Relaxed structures: P63/mmc Hf2S(0001) on P43212 ZnP2(001)

15 cells of Hf2S(0001) on 6 of ZnP2(001), with [11-20] along [100]; the film is strained by +3.7% and −0.2% in the plane and −1.2% along its normal. The learned potential PET-MAD placed the film on the substrate, for up to three pairs of terminations. DFT then relaxed up to 6 Å on each side of the interface, with the rest of the substrate held and the rest of the film rigid, and the same atoms of each slab alone.

The interface (60 Hf, 96 P, 30 S and 48 Zn atoms), relaxed in r2SCAN+rVV10:
234
Lattice="-10.0732 0 0 -5.0366 -15.1099 0 0 0 43.2" pbc="T T F"
P -11.48 -14.098 7.617
P -6.443 -14.098 7.617
P -11.48 -9.062 7.617
P -6.443 -9.062 7.617
P -6.443 -4.025 7.617
P -1.407 -4.025 7.617
Zn -13.078 -10.707 8.024
Zn -8.041 -10.707 8.024
Zn -8.041 -5.67 8.024
Zn -3.005 -5.67 8.024
Zn -8.041 -0.634 8.024
Zn -3.005 -0.634 8.024
P -15.076 -15.075 9.011
P -10.039 -15.075 9.011
P -12.478 -12.718 8.966
P -7.441 -12.718 8.966
P -10.039 -10.038 9.011
P -5.003 -10.038 9.011
P -12.478 -7.681 8.966
P -7.441 -7.681 8.966
P -10.039 -5.001 9.011
P -5.003 -5.001 9.011
P -7.441 -2.645 8.966
P -2.405 -2.645 8.966
P -14.139 -13.52 10.209
P -9.102 -13.52 10.209
P -9.102 -8.484 10.209
P -4.066 -8.484 10.209
P -9.102 -3.447 10.209
P -4.066 -3.447 10.209
Zn -10.771 -11.842 10.356
Zn -5.735 -11.842 10.356
Zn -10.771 -6.805 10.356
Zn -5.735 -6.805 10.356
Zn -5.735 -1.768 10.356
Zn -0.698 -1.768 10.356
Zn -13.366 -14.428 12.209
Zn -8.33 -14.428 12.209
Zn -8.33 -9.392 12.209
Zn -3.293 -9.392 12.209
Zn -8.33 -4.355 12.209
Zn -3.293 -4.355 12.209
P -11.679 -11.073 12.363
P -6.642 -11.073 12.363
P -11.679 -6.036 12.363
P -6.642 -6.036 12.363
P -6.642 -0.999 12.363
P -1.606 -0.999 12.363
P -12.55 -12.688 13.591
P -7.513 -12.688 13.591
P -10.115 -10.17 13.557
P -5.078 -10.17 13.557
P -12.55 -7.651 13.591
P -7.513 -7.651 13.591
P -10.115 -5.133 13.557
P -5.078 -5.133 13.557
P -7.513 -2.615 13.591
P -2.477 -2.615 13.591
P -5.078 -0.096 13.557
P -0.042 -0.096 13.557
P -10.986 -13.591 14.785
P -5.949 -13.591 14.785
P -10.986 -8.554 14.785
P -5.949 -8.554 14.785
P -10.986 -3.518 14.785
P -5.949 -3.518 14.785
Zn -9.298 -11.91 14.939
Zn -4.262 -11.91 14.939
Zn -9.298 -6.873 14.939
Zn -4.262 -6.873 14.939
Zn -9.298 -1.837 14.939
Zn -4.262 -1.837 14.939
Zn -11.91 -14.335 16.8
Zn -6.873 -14.335 16.8
Zn -11.91 -9.298 16.8
Zn -6.873 -9.298 16.8
Zn -6.873 -4.262 16.8
Zn -1.837 -4.262 16.8
P -13.591 -10.986 16.954
P -8.554 -10.986 16.954
P -8.554 -5.949 16.954
P -3.518 -5.949 16.954
P -8.554 -0.913 16.954
P -3.518 -0.913 16.954
P -12.688 -12.55 18.148
P -7.651 -12.55 18.148
P -7.651 -7.513 18.148
P -2.615 -7.513 18.148
P -7.651 -2.477 18.148
P -2.615 -2.477 18.148
P -10.169 -10.115 18.183
P -5.133 -10.115 18.183
P -10.169 -5.078 18.183
P -5.133 -5.078 18.183
P -5.133 -0.042 18.183
P -0.096 -0.042 18.183
P -5.99 -11.722 19.331
P -5.984 -6.651 19.348
P -0.969 -1.64 19.336
P -11.09 -11.668 19.444
Zn -9.516 -8.246 19.401
P -11.166 -6.579 19.424
Zn -9.434 -13.346 19.45
Zn -9.369 -3.293 19.509
P -6.076 -1.586 19.456
Zn -14.346 -13.385 19.624
Zn -4.269 -8.404 19.582
Zn -4.363 -3.307 19.676
Zn -7.317 -5.424 20.753
Zn -6.868 -10.648 21.129
P -8.307 -14.136 21.297
P -8.512 -9.024 21.271
Zn -1.59 -0.731 21.355
Zn -1.998 -5.762 21.512
P -3.408 -9.316 21.588
Zn -6.784 -0.611 21.591
Zn -11.749 -10.979 21.726
P -8.556 -3.739 21.659
P -13.363 -13.889 21.797
P -3.678 -4.047 21.936
P -7.595 -7.253 22.136
P -7.664 -12.378 22.431
P -9.73 -15.078 22.591
P -5.287 -9.773 22.568
P -10.024 -5.08 22.591
P -5.003 -14.829 22.725
P -9.892 -9.809 22.733
P -12.629 -7.686 22.838
P -2.399 -2.449 22.795
P -12.502 -12.552 23.483
Zn -7.201 -3.685 23.585
Zn -6.157 -7.87 23.734
P -8.622 -6.332 23.794
Zn -10.385 -13.375 23.907
Zn -10.528 -7.929 23.919
P -5.003 -4.406 23.897
Zn -6.318 -13.344 23.965
P -8.917 -11.355 23.953
P -7.126 -1.301 24.005
Zn -11.411 -4.109 24.105
P -3.782 -1.326 24.085
P -5.231 -10.997 24.321
P -9.323 -0.871 24.429
P -3.901 -7.318 24.472
Hf -6.927 -5.583 25.734
Hf -5.368 -2.518 25.707
Hf -12.115 -14.578 25.795
Hf -8.471 -8.451 25.774
Hf -8.526 -14.476 25.895
Hf -13.587 -11.73 25.923
Hf -3.45 -5.289 25.93
Hf -8.597 -2.766 25.948
Hf -1.885 -2.244 25.91
Hf -7.097 -11.543 25.991
Hf -5.299 -8.85 26.011
Hf -12.162 -8.455 25.974
Hf -10.357 -5.774 25.962
Hf -5.258 -14.437 26.147
Hf -10.385 -11.759 26.051
Hf -10.285 -9.563 28.201
Hf -8.596 -6.585 28.229
Hf -5.247 -6.608 28.212
Hf -10.356 -3.613 28.235
Hf -6.898 -3.611 28.232
Hf -3.583 -3.452 28.248
Hf -5.284 -0.533 28.189
Hf -12.029 -12.714 28.303
Hf -8.634 -12.638 28.34
Hf -5.296 -12.516 28.338
Hf -3.571 -9.657 28.306
Hf -7 -9.592 28.323
Hf -12.005 -6.574 28.326
Hf -8.632 -0.585 28.296
Hf -1.922 -0.485 28.33
S -13.688 -13.679 30.019
S -10.321 -13.69 30.012
S -6.953 -13.644 30.046
S -11.962 -10.644 29.997
S -8.661 -10.621 30.018
S -10.296 -7.616 29.99
S -6.947 -7.588 29.994
S -3.606 -7.622 30.013
S -8.628 -4.593 29.977
S -5.255 -4.598 29.976
S -1.931 -4.569 30.009
S -10.317 -1.598 30.006
S -6.934 -1.587 29.98
S -3.619 -1.546 30.004
S -5.281 -10.603 30.053
Hf -11.993 -12.622 31.737
Hf -8.635 -12.622 31.737
Hf -5.278 -12.622 31.737
Hf -10.314 -9.6 31.737
Hf -6.957 -9.6 31.737
Hf -3.599 -9.6 31.737
Hf -11.993 -6.578 31.737
Hf -8.635 -6.578 31.737
Hf -5.278 -6.578 31.737
Hf -10.314 -3.556 31.737
Hf -6.957 -3.556 31.737
Hf -3.599 -3.556 31.737
Hf -8.635 -0.534 31.737
Hf -5.278 -0.534 31.737
Hf -1.92 -0.534 31.737
Hf -11.994 -14.613 34.135
Hf -8.636 -14.613 34.135
Hf -5.278 -14.613 34.135
Hf -13.672 -11.591 34.135
Hf -10.315 -11.591 34.135
Hf -6.957 -11.591 34.135
Hf -11.994 -8.569 34.135
Hf -8.636 -8.569 34.135
Hf -5.278 -8.569 34.135
Hf -10.315 -5.547 34.135
Hf -6.957 -5.547 34.135
Hf -3.599 -5.547 34.135
Hf -8.636 -2.525 34.135
Hf -5.278 -2.525 34.135
Hf -1.92 -2.525 34.135
S -13.676 -13.574 35.638
S -10.318 -13.574 35.638
S -6.96 -13.574 35.638
S -11.997 -10.552 35.638
S -8.639 -10.552 35.638
S -5.282 -10.552 35.638
S -10.318 -7.53 35.638
S -6.96 -7.53 35.638
S -3.603 -7.53 35.638
S -8.639 -4.508 35.638
S -5.282 -4.508 35.638
S -1.924 -4.508 35.638
S -10.318 -1.486 35.638
S -6.96 -1.486 35.638
S -3.603 -1.486 35.638

The strained slab of P63/mmc Hf2S(0001) alone (60 Hf and 30 S atoms), relaxed in r2SCAN+rVV10:
90
Lattice="-10.0732 0 0 -5.0366 -15.1099 0 0 0 23.04" pbc="T T F"
Hf -12.042 -14.593 6.66
Hf -8.684 -14.593 6.66
Hf -5.327 -14.593 6.66
Hf -13.721 -11.571 6.66
Hf -10.363 -11.571 6.66
Hf -7.006 -11.571 6.66
Hf -12.042 -8.549 6.66
Hf -8.685 -8.549 6.66
Hf -5.327 -8.549 6.66
Hf -10.363 -5.527 6.66
Hf -7.006 -5.527 6.66
Hf -3.648 -5.527 6.66
Hf -8.684 -2.505 6.66
Hf -5.327 -2.505 6.66
Hf -1.969 -2.505 6.66
Hf -12.042 -12.611 8.966
Hf -8.685 -12.611 8.966
Hf -5.327 -12.611 8.966
Hf -10.364 -9.589 8.966
Hf -7.006 -9.589 8.966
Hf -3.648 -9.589 8.966
Hf -12.042 -6.567 8.966
Hf -8.685 -6.567 8.966
Hf -5.327 -6.567 8.966
Hf -10.364 -3.545 8.966
Hf -7.006 -3.545 8.966
Hf -3.648 -3.545 8.966
Hf -8.685 -0.523 8.966
Hf -5.327 -0.523 8.966
Hf -1.969 -0.523 8.966
S -13.722 -13.642 10.72
S -10.364 -13.642 10.72
S -7.006 -13.642 10.72
S -12.043 -10.62 10.72
S -8.685 -10.62 10.72
S -5.327 -10.62 10.72
S -10.364 -7.598 10.72
S -7.006 -7.598 10.72
S -3.648 -7.598 10.72
S -8.685 -4.576 10.72
S -5.327 -4.576 10.72
S -1.97 -4.576 10.72
S -10.364 -1.554 10.72
S -7.006 -1.554 10.72
S -3.648 -1.554 10.72
Hf -12.044 -12.607 12.455
Hf -8.686 -12.607 12.455
Hf -5.329 -12.607 12.455
Hf -10.365 -9.585 12.455
Hf -7.008 -9.585 12.455
Hf -3.65 -9.585 12.455
Hf -12.044 -6.564 12.455
Hf -8.686 -6.564 12.455
Hf -5.329 -6.564 12.455
Hf -10.365 -3.542 12.455
Hf -7.008 -3.542 12.455
Hf -3.65 -3.542 12.455
Hf -8.686 -0.52 12.455
Hf -5.329 -0.52 12.455
Hf -1.971 -0.52 12.455
Hf -12.044 -14.598 14.853
Hf -8.687 -14.598 14.853
Hf -5.329 -14.598 14.853
Hf -13.723 -11.576 14.853
Hf -10.366 -11.576 14.853
Hf -7.008 -11.576 14.853
Hf -12.044 -8.554 14.853
Hf -8.687 -8.554 14.853
Hf -5.329 -8.554 14.853
Hf -10.366 -5.532 14.853
Hf -7.008 -5.532 14.853
Hf -3.65 -5.532 14.853
Hf -8.687 -2.51 14.853
Hf -5.329 -2.51 14.853
Hf -1.971 -2.51 14.853
S -13.727 -13.559 16.356
S -10.369 -13.559 16.356
S -7.012 -13.559 16.356
S -12.048 -10.537 16.356
S -8.69 -10.537 16.356
S -5.333 -10.537 16.356
S -10.369 -7.515 16.356
S -7.012 -7.515 16.356
S -3.654 -7.515 16.356
S -8.69 -4.493 16.356
S -5.333 -4.493 16.356
S -1.975 -4.493 16.356
S -10.369 -1.471 16.356
S -7.011 -1.471 16.356
S -3.654 -1.471 16.356
